Relaxed structures: amorphous As50Ge14Sb5Se31

A learned potential made each cell by melting and quenching, and DFT then relaxed it at 0 K.

A cell of the glass, with its volume free (As49Ge14Sb5Se30), relaxed in r2SCAN+rVV10:
98
Lattice="13.8444 0 0 0 13.8444 0 0 0 13.8444" pbc="T T T"
Se 12.309 2.759 0.003
Se 6.145 11.095 0.137
Se 12.363 12.482 0.204
As 4.178 2.039 0.508
Ge 4.502 9.435 0.623
As 0.327 1.306 0.668
Ge 13.309 7.183 0.949
As 3.425 13.58 0.91
As 6.885 5.184 1.115
As 7.617 7.491 1.6
As 4.483 5.756 1.657
As 10.924 7.212 1.698
Se 10.525 9.582 1.695
Se 2.651 10.465 1.718
Sb 12.959 10.598 1.861
As 5.609 12.706 1.88
As 7.811 1.907 2.159
Se 9.597 12.675 2.267
As 10.182 1.155 2.391
As 5.311 7.978 2.399
Se 1.009 7.206 2.799
As 8.171 4.189 3.029
As 0.034 1.925 3.055
Se 1.841 3.491 3.242
Ge 3.037 13.536 3.322
Se 11.94 4.56 3.424
As 4.142 11.324 3.434
Ge 0.354 5.212 3.95
As 11.334 6.821 4.088
Se 0.795 13.715 4.077
Se 4.676 1.022 4.373
As 8.898 7.096 4.603
As 7.934 10.347 4.607
Ge 9.419 12.32 4.588
Se 5.178 5.252 4.937
As 6.988 3.712 5.191
As 11.666 9.594 5.259
Se 2.078 9.057 5.437
Se 8.498 0.365 5.688
Se 11.509 11.997 5.681
As 9.37 9.028 6.124
Se 6.344 11.13 6.234
Se 0.7 5.428 6.306
Ge 8.427 5.418 6.335
Se 12.701 1.792 6.536
Se 2.39 12.469 6.609
Ge 3.993 0.498 6.725
Se 2.492 2.426 6.688
Se 10.638 4.893 6.937
Ge 0.764 7.745 6.924
As 3.845 8.934 7.141
Sb 4.602 5.728 7.415
Ge 7.649 12.757 7.405
As 12.349 8.564 7.46
Ge 0.647 1.866 8.05
Sb 10.743 2.537 8.093
As 7.123 6.477 8.193
Ge 3.31 11.105 8.326
Se 5.103 3.399 8.515
Sb 13.295 10.836 8.499
As 9.539 11.576 8.543
As 6.05 0.201 8.744
As 2.31 7.865 8.869
Ge 6.392 8.99 9.104
As 0.925 13.594 9.293
As 12.129 5.913 9.437
As 0.584 3.73 9.7
Ge 6.83 4.506 9.699
As 1.628 10.055 9.844
As 5.155 11.988 9.847
As 10.045 7.145 9.98
Se 10.104 13.429 9.979
As 2.968 0.937 10.075
Se 8.291 10.157 10.113
Se 8.649 3.082 10.339
As 12.047 3.607 10.308
Ge 7.958 0.684 10.432
Se 11.895 10.641 10.7
As 13.55 7.154 11.118
As 13.347 0.332 11.28
As 1.305 2.127 11.485
As 6.038 7.866 11.492
Se 3.757 4.954 11.598
As 11.484 8.472 11.563
As 3.82 13.135 11.662
As 6.112 5.413 11.877
As 5.202 1.389 12.147
Se 9.159 6.152 12.053
As 3.801 8.443 12.349
As 0.465 12.446 12.584
As 7.363 0.4 12.862
Se 13.296 5.624 12.969
Sb 8.213 8.461 12.99
As 3.107 6.329 13.447
As 8.36 2.545 13.633
As 1.969 3.094 13.738
Se 0.104 9.198 13.723
As 10.491 1.15 13.776

A cell of the glass, with its volume free (As51Ge14Sb5Se32), relaxed in r2SCAN+rVV10:
102
Lattice="14.1263 0 0 0 14.1263 0 0 0 14.1263" pbc="T T T"
Se 2.333 0.048 0.133
As 11.165 11.312 0.235
Se 8.76 1.468 0.47
As 13.497 9.027 0.569
As 13.622 11.474 0.657
Se 2.933 3.831 0.757
Se 1.576 8.122 0.852
Ge 5.22 3.216 1.07
Ge 6.07 11.129 1.08
Se 11.722 3.886 1.323
Se 7.183 9.06 1.548
Sb 11.483 6.379 1.864
Se 5.538 1.071 2.01
Ge 8.617 4.205 2.22
Sb 3.004 0.782 2.525
Se 6.176 4.813 2.616
As 8.915 13.036 2.72
As 10.392 0.937 2.878
Se 9.248 6.307 3.162
Ge 1.472 7.792 3.183
Se 3.26 12.383 3.188
As 5.527 11.629 3.474
As 11.03 12.021 3.512
Se 0.298 5.793 3.749
Se 3.742 7.55 3.861
Se 9.068 2.581 4.012
Se 0.546 9.712 4.232
Se 13.8 14.103 4.208
As 7.041 13.469 4.362
As 11.478 13.961 4.951
As 11.354 8.112 5.096
Se 8.078 9.942 5.114
Sb 6.059 3.669 5.32
Ge 10.44 10.396 5.251
Se 3.476 3.959 5.419
Se 6.973 6.058 5.949
Ge 13.637 8.419 5.97
Se 3.074 14.106 6.026
As 0.516 6.155 6.09
Sb 3.257 6.459 6.152
Ge 0.743 0.463 6.283
Se 11.126 4.406 6.342
As 7.679 12.023 6.298
As 0.43 2.843 6.404
As 13.207 11.562 6.739
As 5.245 11.768 6.712
As 10.131 7.779 7.172
As 5.117 9.36 7.232
As 12.282 2.502 7.368
As 10.829 11.534 7.409
Se 8.908 1.336 7.549
As 3.995 0.973 8.031
As 13.641 9.562 8.147
Se 0.003 13.277 8.149
Ge 7.42 5.52 8.25
As 11.433 5.932 8.156
Se 6.062 3.505 8.373
As 1.405 3.383 8.615
Se 3.099 9.727 8.582
As 11.226 9.433 8.704
Se 6.947 9.384 8.767
As 5.137 13.048 8.941
Ge 10.571 0.206 9.09
As 7.915 2.191 9.479
As 13.184 3.535 9.468
As 9.527 5.099 9.538
As 2.098 1.207 9.639
As 0.896 6.434 9.742
As 3.131 7.558 9.656
As 6.586 7.226 9.872
Se 8.888 12.602 9.937
Ge 7.049 14.041 10.222
As 3.685 4.53 10.59
As 8.96 7.288 10.652
Se 13.007 7.214 10.862
Sb 13.106 1.423 11.111
As 10.474 2.034 11.13
As 4.123 12.532 11.209
As 3.721 2.162 11.293
As 12.213 12.474 11.322
Se 0.977 10.418 11.36
As 4.763 10.245 11.794
As 5.688 5.237 11.878
As 1.842 5.58 11.871
As 7.226 10.311 11.932
As 2.975 7.797 12.118
As 11.154 10.364 12.063
Ge 13.294 9.132 12.231
As 5.895 13.785 12.431
As 9.37 0.322 12.542
As 0.255 12.354 12.495
Se 14.071 2.969 13.01
As 8.589 6.472 12.975
Ge 2.185 2.191 13.245
Se 6.489 3.364 13.187
Ge 6.958 8.31 13.433
As 11.494 13.613 13.402
As 4.847 6.909 13.466
As 7.492 12.17 13.493
Se 10.642 7.462 13.714
Ge 9.629 3.735 14.038
Se 3.993 10.675 14.04

A cell of the glass, with its volume free (As49Ge14Sb5Se30), relaxed in r2SCAN+rVV10:
98
Lattice="13.904 0 0 0 13.904 0 0 0 13.904" pbc="T T T"
As 8.665 2.606 0.012
As 1.126 11.505 0.478
As 11.858 1.015 0.681
As 13.502 5.346 0.665
As 3.063 6.017 0.722
Se 11.444 11.544 0.722
Se 6.266 13.503 0.683
As 2.953 0.636 0.787
As 8.625 12.686 0.806
Se 8.039 6.072 1.033
Ge 7.488 8.38 1.543
Se 5.395 3.362 1.62
Se 12.298 7.965 1.927
As 11.226 3.087 1.98
As 2.883 12.429 2.115
As 1.135 1.557 2.273
As 1.372 5.388 2.42
As 8.967 2.356 2.52
Ge 11.274 10.067 2.489
As 11.778 13.602 2.769
Ge 9.307 13.762 2.923
Se 5.584 8.05 2.959
Se 1.714 9.592 3.026
As 4.736 1.577 3.091
Ge 0.409 7.6 3.148
As 8.923 9.634 3.108
As 1.066 13.326 3.607
As 12.435 1.91 3.79
As 2.673 2.616 3.955
Sb 8.151 4.544 4.061
As 5.821 12.24 4.122
As 10.568 5.896 4.182
Ge 5.378 9.828 4.54
Se 12.066 10.938 4.558
As 9.154 7.904 4.831
As 8.212 12.528 4.795
As 6.21 2.278 5.036
Ge 2.993 9.468 5.037
Se 3.799 5.723 5.091
As 2.628 0.492 5.241
Se 0.026 7.046 5.435
Se 10.89 1.709 5.618
Ge 2.337 7.305 6.047
Sb 11.21 9.07 6.143
As 7.366 0.42 6.26
Se 0.333 3.589 6.388
As 5.28 12.988 6.426
As 8.585 3.929 6.627
As 10.541 5.524 6.646
Se 2.256 11.176 6.555
Se 6.251 9.208 6.713
Ge 11.899 3.484 6.846
Ge 1.085 1.355 6.947
Se 4.803 2.62 6.963
Ge 4.92 5.024 7.088
Se 7.167 5.845 7.111
Se 9.72 10.82 7.403
Se 13.368 13.554 7.412
As 5.988 11.213 8.015
Se 1.968 7.013 8.375
As 3.633 10.409 8.391
Se 2.095 1.458 9.132
Se 11.581 2.724 9.071
As 3.621 5.515 9.206
Se 11.86 8.301 9.334
As 8.489 1.132 9.398
Ge 10.011 9.822 9.524
Sb 10.732 13.418 9.507
Ge 0.518 13.609 9.572
Se 8.063 8.461 9.778
As 10.235 4.545 9.892
As 2.213 11.681 10.061
As 6.392 3.73 10.224
Se 5.09 7.073 10.34
Se 6.893 13.786 10.698
As 8.627 2.98 11.018
Se 9.88 11.575 11.113
Se 12.698 0.113 11.184
As 13.713 4.035 11.24
As 1.501 9.614 11.308
Sb 5.127 1.693 11.43
As 1.649 5.747 11.499
Sb 12.359 7.733 11.83
As 11.554 4.973 11.967
As 5.682 5.36 11.977
Se 13.364 10.461 12.019
As 3.578 12.474 11.963
Ge 8.292 8.163 12.095
As 8.068 5.806 12.576
As 1.532 13.537 12.934
As 2.739 4.086 13.052
Se 10.336 8.79 13.065
As 2.992 10.352 13.232
As 9.754 0.481 13.322
Se 6.758 9.414 13.427
As 0.418 3.307 13.542
As 1.085 7.064 13.478
Ge 6.327 1.851 13.847

A cell of the glass, with its volume free (As51Ge14Sb5Se32), relaxed in r2SCAN+rVV10:
102
Lattice="14.0854 0 0 0 14.0854 0 0 0 14.0854" pbc="T T T"
Se 4.226 4.391 0.084
As 0.672 6.396 0.068
Ge 4.782 2.102 0.167
Se 8.117 5.039 0.234
As 9.805 6.786 0.409
Se 5.51 10.575 0.369
Se 9.537 12.462 0.549
As 13.844 0.791 0.563
As 7.552 9.566 0.97
Sb 2.755 7.702 1.069
As 0.67 3.051 1.204
As 1.982 0.009 1.371
As 11.124 3.681 1.574
As 7.476 13.185 1.682
As 7.918 1.506 1.934
Se 6.677 7.531 2.015
As 0.303 10.069 1.95
As 11.319 6.019 2.226
Se 5.543 1.773 2.436
As 12.505 0.817 2.712
Se 2.287 2.063 2.694
As 2.454 5.411 2.671
As 12.327 11.067 2.941
Sb 4.079 11.976 2.906
As 13.075 3.198 3.024
As 2.048 10.247 3.717
As 9.451 5.444 3.752
As 4.649 5.566 3.833
Ge 8.178 7.492 3.9
As 11.76 8.863 4.023
Se 9.421 9.534 3.996
Se 5.902 10.483 4.134
As 0.246 14.067 4.141
As 1.356 7.002 4.249
Ge 8.41 1.085 4.368
As 3.707 7.68 4.817
Se 9.084 12.903 4.793
Se 3.552 13.697 4.788
Se 10.442 2.196 5.05
As 12.969 12.208 5.039
Ge 6.981 12.055 5.54
As 6.503 1.929 5.72
As 1.035 11.275 5.747
Se 6.805 7.197 5.856
As 2.225 3.596 5.964
As 10.471 5.583 5.965
Se 0.152 1.319 6.115
As 4.506 4.577 6.155
As 5.448 13.853 6.217
As 1.212 5.795 6.446
As 11.989 9.646 6.379
As 0.28 9.181 6.92
As 3.476 6.646 7.119
Ge 8.383 5.977 7.234
Se 3.839 10.847 7.16
As 10.139 1.235 7.264
Ge 11.057 7.577 7.323
Sb 12.71 4.256 7.604
Se 7.653 10.986 7.571
As 3.46 0.816 7.846
Sb 12.458 13.971 7.784
As 7.275 1.602 8.061
Ge 2.225 2.913 8.363
Se 10.899 11.896 8.391
Ge 8.29 3.841 8.621
Se 9.101 7.755 8.674
Ge 5.618 10.449 8.691
As 0.75 12.469 8.737
Ge 3.227 12.572 8.737
As 10.616 2.991 8.894
Se 12.521 6.506 8.881
As 14 10.212 9.215
As 5.138 1.577 9.466
Se 4.168 3.793 9.525
Se 0.243 3.429 9.592
Se 5.719 8.326 9.647
As 2.126 9.705 10.272
As 12.61 0.55 10.546
As 1.417 7.362 10.465
Se 4.941 11.97 10.469
Ge 10.942 12.779 10.583
Se 7.471 4.563 10.759
Se 0.547 13.402 10.937
Se 8.832 13.899 10.868
As 3.45 6.315 11.308
As 8.649 10.475 11.31
Ge 5.48 9.326 12.013
Se 10.971 10.788 11.975
Ge 9.245 4.364 12.325
As 14.073 8.017 12.397
Se 10.465 2.321 12.523
As 11.14 5.932 12.544
Sb 2.047 4.518 12.703
Se 7.903 8.604 12.667
Ge 8.173 12.485 12.681
As 1.761 9.661 12.798
Se 6.616 1.588 12.878
As 4.628 7.25 13.189
Se 2.962 0.78 13.387
As 12.177 3.816 13.43
As 6.106 13.337 13.661
Se 0.634 11.486 14.069

A cell of the glass, with its volume free (As49Ge14Sb5Se30), relaxed in r2SCAN+rVV10:
98
Lattice="13.9134 0 0 0 13.9134 0 0 0 13.9134" pbc="T T T"
Se 11.358 9.576 0.012
As 7.357 1.257 0.087
As 7.75 3.727 0.119
As 1.338 6.103 0.413
As 5.371 4.297 0.545
As 9.226 12.418 0.52
Se 13.487 9.052 0.923
As 11.537 11.778 1.043
As 9.58 0.847 1.141
As 3.974 11.395 1.235
As 5.389 6.52 1.597
Se 13.549 5.246 1.954
Se 7.651 9.385 2.143
Se 6.145 1.028 2.265
As 7.791 11.768 2.448
Sb 2.859 5.948 2.649
Ge 12.8 7.433 2.585
Ge 5.075 3.143 2.679
Se 10.455 7.467 2.688
Se 2.67 3.301 2.782
As 3.393 13.198 2.795
As 1.825 9.556 2.993
As 4.249 9.706 3.022
Sb 10.271 4.944 3.369
As 11.697 11.249 3.404
Ge 13.001 13.423 3.405
As 1.308 12.008 3.521
Se 7.718 5.25 3.618
Ge 9.508 11.97 4.224
As 4.531 11.776 4.519
Se 10.09 2.022 4.703
Se 13.206 7.962 4.886
As 5.772 3.202 5.081
As 1.66 8.299 5.091
Sb 13.458 2.276 5.384
Sb 8.324 0.211 5.468
Se 5.194 7.179 5.457
As 4.131 1.421 5.587
Sb 7.791 6.814 5.7
As 2.364 12.273 5.709
Se 9.452 10.158 5.842
Se 13.153 13.676 5.842
Se 10.759 5.521 5.868
Ge 4.613 5.028 6.318
Ge 2.04 2.492 6.394
Se 2.254 4.87 6.542
Ge 1.366 10.214 6.629
Ge 10.353 3.307 6.731
As 12.97 10.823 7.176
Se 6.551 11.588 7.541
Se 9.717 13.669 7.598
Se 5.278 1.299 7.703
Se 12.448 2.852 7.746
Ge 8.921 11.441 7.758
As 8.296 3.086 8.04
As 7.719 5.502 8.164
Se 1.554 1.423 8.493
As 13.56 7.044 8.497
Se 5.402 5.149 8.573
Se 2.566 9.795 8.642
As 2.131 7.433 8.749
As 12.241 9.082 8.816
As 0.076 12.062 9.12
Ge 3.638 0.765 9.353
As 6.462 12.971 9.51
Se 12.057 13.412 9.703
As 4.057 12.3 9.819
As 9.427 10.318 9.895
As 0.953 4.356 10.125
Ge 9.063 2.942 10.443
As 10.315 6.402 10.63
Se 5.931 9.472 10.593
As 13.223 10.305 10.734
As 11.203 4.069 10.924
As 13.64 6.408 10.904
As 7.45 11.304 11.052
As 1.933 7.501 11.243
As 11.166 11.716 11.156
Se 9.246 0.706 11.29
Se 4.265 2.014 11.33
As 3.042 5.256 11.269
As 7.894 6.378 11.327
As 7.184 4.03 11.63
As 0.845 0.834 11.751
As 0.238 3.196 12.171
Ge 3.815 12.548 12.265
As 3.027 0.837 13.017
Ge 11.041 1.482 12.991
As 10.927 6.767 13.001
Ge 5.907 9.383 12.977
As 2.274 4.057 13.349
Se 11.002 4.237 13.301
Se 13.116 0.027 13.374
Se 2.243 11.112 13.525
As 5.818 11.846 13.586
As 8.551 6.755 13.729
As 8.24 9.181 13.724
Se 4.252 7.825 13.761

A cell of the glass, with its volume free (As51Ge14Sb5Se32), relaxed in r2SCAN+rVV10:
102
Lattice="14.1019 0 0 0 14.1019 0 0 0 14.1019" pbc="T T T"
Ge 10.498 8.225 0.148
Se 11.661 12.533 0.141
As 4.63 10.13 0.235
As 2.21 10.677 0.415
Se 6.209 5.859 0.775
Se 13.805 7.263 0.973
As 6.111 11.966 0.95
As 2.315 13.046 1.07
As 12.538 9.309 1.249
As 2.421 5.481 1.323
As 11.211 0.405 1.442
Se 9.467 6.722 1.725
Ge 7.73 10.29 1.769
As 13.573 1.06 2.097
As 4.365 8.88 2.318
As 6.819 1.762 2.426
As 4.627 5.548 2.577
Se 2.513 2.275 2.688
As 0.4 12.928 2.705
As 1.339 7.198 2.77
Ge 4.783 3.035 3.025
Se 12.514 4.65 2.989
As 6.688 8.442 3.078
As 7.986 3.825 3.182
As 5.305 12.606 3.176
Ge 11.15 6.574 3.342
As 9.211 11.55 3.257
As 3.594 10.855 3.514
As 12.146 8.782 3.62
As 10.127 2.737 3.782
Ge 0.391 5.333 4.17
As 12.761 1.642 4.351
As 9.862 9.416 4.426
As 1.939 13.68 4.575
As 7.219 11.952 4.721
Se 9.344 0.682 4.808
As 1.935 3.391 4.761
As 11.52 13.781 5.235
Se 9.841 6.095 5.296
As 6.801 9.583 5.291
Se 0.679 9.871 5.306
Se 5.017 2.602 5.402
Ge 7.03 3.833 5.483
As 3.371 7.547 5.534
Ge 4.379 9.855 5.586
As 0.652 1.399 5.701
As 10.806 3.965 5.866
As 6.767 6.219 6.218
Se 13.978 6.29 6.344
Ge 1.544 11.867 6.338
Se 10.91 10.054 6.493
As 1.366 8.14 6.885
As 9.289 11.795 7.055
Se 4.561 6.334 7.251
Se 3.703 11.36 7.307
Sb 8.776 3.091 7.442
As 11.545 0.715 7.508
Se 7.458 13.996 7.685
Se 0.15 11.993 8.278
As 7.766 5.414 8.362
As 9.794 6.79 8.56
Sb 13.984 0.435 8.696
Se 6.442 9.349 8.74
As 10.819 12.793 8.735
Ge 8.306 10.763 9.093
As 11.437 5.012 9.2
Se 2.824 2.155 9.399
As 8.943 0.096 9.549
Sb 5.516 13.826 9.73
Se 2.215 5.745 9.783
As 0.96 3.662 9.86
Sb 4.685 3.849 10.072
As 10.252 3.135 10.235
Se 6.563 2.024 10.388
Se 10.169 9.851 10.356
As 8.88 7.83 10.608
Se 2.896 9.359 10.693
Se 7.643 12.441 10.793
Se 12.462 0.426 10.917
Se 5.771 6.87 11.157
Sb 5.442 9.493 11.261
As 2.385 13.326 11.383
Ge 11.917 5.795 11.471
As 8.632 4.268 11.568
Se 13.559 7.504 11.562
Se 13.636 10.855 11.745
Ge 1.346 6.121 12.014
Ge 1.901 11.043 12.096
Se 4.577 13.283 12.281
As 0.855 3.742 12.434
As 9.83 6.576 12.453
Se 4.086 3.733 12.613
Ge 13.312 13.048 12.596
Se 12.614 3.992 12.886
Ge 4.686 5.998 13.052
As 1.201 0.173 13.328
As 10.348 1.345 13.345
As 2.746 7.271 13.725
Se 8.729 9.8 13.769
As 8.909 3.324 13.855
Se 8.451 14.022 13.866
As 6.936 1.836 14.022
